Relaxed structures from a DFT study of a kink in the B step (close-packed, with a triangular microfacet) on the (111) surface of Cu (Fm-3m); unreconstructed, from the vicinal (13 15 7) surface with kinks 8.8 Å apart and terraces 7.3 Å wide

They can include metastable forms, forms that only their symmetry keeps from distorting, and reference structures, such as a clean host or a free molecule. Many lattices were held, and may come from another functional.

A slab (71 Cu atoms), relaxed in PBEsol:
71
Lattice="9.1005 0 0 1.7501 7.367 0 0 0 23.9" pbc="T T F"
Cu 9.068 1.785 6.176
Cu 6.649 2.353 6.318
Cu 4.209 2.925 6.476
Cu 1.745 3.482 6.607
Cu 8.402 4.072 6.746
Cu 5.951 4.643 6.91
Cu 3.499 5.213 7.063
Cu 10.156 5.803 7.202
Cu 7.697 6.371 7.373
Cu 5.249 6.947 7.537
Cu 1.055 0.157 7.674
Cu 7.686 0.718 7.861
Cu 5.237 1.3 8.023
Cu 2.791 1.876 8.177
Cu 9.461 2.489 8.427
Cu 7.001 3.08 8.605
Cu 4.548 3.656 8.761
Cu 2.104 4.251 8.918
Cu 8.758 4.847 9.081
Cu 6.308 5.427 9.247
Cu 3.857 6.009 9.403
Cu 10.509 6.592 9.573
Cu 8.058 7.175 9.746
Cu 3.856 0.387 9.911
Cu 1.407 0.959 10.083
Cu 8.052 1.541 10.266
Cu 5.6 2.121 10.437
Cu 3.145 2.701 10.589
Cu 9.799 3.293 10.77
Cu 7.354 3.881 10.945
Cu 4.903 4.458 11.099
Cu 2.456 5.043 11.267
Cu 9.108 5.627 11.442
Cu 6.657 6.207 11.608
Cu 4.203 6.787 11.772
Cu 0 0 11.95
Cu 6.648 0.58 12.128
Cu 4.194 1.16 12.292
Cu 1.743 1.74 12.458
Cu 8.395 2.325 12.633
Cu 5.947 2.909 12.801
Cu 3.497 3.486 12.955
Cu 1.051 4.074 13.13
Cu 7.706 4.666 13.311
Cu 5.25 5.246 13.463
Cu 2.798 5.826 13.634
Cu 9.444 6.408 13.817
Cu 6.995 6.98 13.989
Cu 2.793 0.192 14.154
Cu 0.342 0.775 14.327
Cu 6.994 1.358 14.497
Cu 4.543 1.94 14.653
Cu 2.093 2.52 14.819
Cu 8.747 3.116 14.982
Cu 6.302 3.711 15.139
Cu 3.85 4.287 15.295
Cu 1.39 4.879 15.473
Cu 8.06 5.491 15.723
Cu 5.614 6.067 15.877
Cu 3.164 6.649 16.039
Cu 9.795 7.21 16.226
Cu 5.601 0.42 16.363
Cu 3.153 0.996 16.527
Cu 0.694 1.564 16.698
Cu 7.352 2.154 16.837
Cu 4.9 2.724 16.99
Cu 2.449 3.295 17.154
Cu 9.105 3.885 17.293
Cu 6.642 4.442 17.424
Cu 4.201 5.014 17.582
Cu 1.783 5.582 17.724

A slab (54 Cu atoms), relaxed in PBEsol:
54
Lattice="9.1005 0 0 1.7501 7.367 0 0 0 21" pbc="T T F"
Cu 6.448 6.736 6.175
Cu 4.029 7.298 6.307
Cu 8.942 0.503 6.463
Cu 6.48 1.066 6.596
Cu 4.032 1.657 6.729
Cu 1.582 2.225 6.894
Cu 8.233 2.792 7.052
Cu 5.786 3.383 7.194
Cu 3.326 3.954 7.359
Cu 9.98 4.528 7.528
Cu 7.536 5.1 7.67
Cu 5.063 5.66 7.856
Cu 2.615 6.249 8.02
Cu 9.271 6.825 8.172
Cu 5.094 0.072 8.416
Cu 2.634 0.661 8.591
Cu 9.283 1.24 8.746
Cu 6.835 1.838 8.903
Cu 4.382 2.431 9.066
Cu 1.93 3.011 9.233
Cu 8.582 3.589 9.398
Cu 6.131 4.166 9.569
Cu 3.678 4.751 9.741
Cu 10.328 5.332 9.907
Cu 7.881 5.899 10.077
Cu 5.428 6.485 10.254
Cu 2.978 7.076 10.428
Cu 7.872 0.291 10.572
Cu 5.422 0.883 10.746
Cu 2.97 1.468 10.923
Cu 0.522 2.035 11.093
Cu 7.173 2.616 11.259
Cu 4.719 3.201 11.431
Cu 2.268 3.778 11.602
Cu 8.92 4.356 11.767
Cu 6.469 4.936 11.934
Cu 4.015 5.529 12.097
Cu 1.568 6.127 12.254
Cu 8.217 6.706 12.409
Cu 5.756 7.295 12.584
Cu 1.58 0.542 12.828
Cu 8.235 1.118 12.98
Cu 5.787 1.707 13.144
Cu 3.315 2.267 13.33
Cu 0.871 2.839 13.472
Cu 7.525 3.413 13.641
Cu 5.064 3.984 13.806
Cu 2.617 4.575 13.948
Cu 9.268 5.142 14.106
Cu 6.818 5.71 14.271
Cu 4.37 6.301 14.404
Cu 1.909 6.864 14.537
Cu 6.821 0.069 14.693
Cu 4.402 0.631 14.825
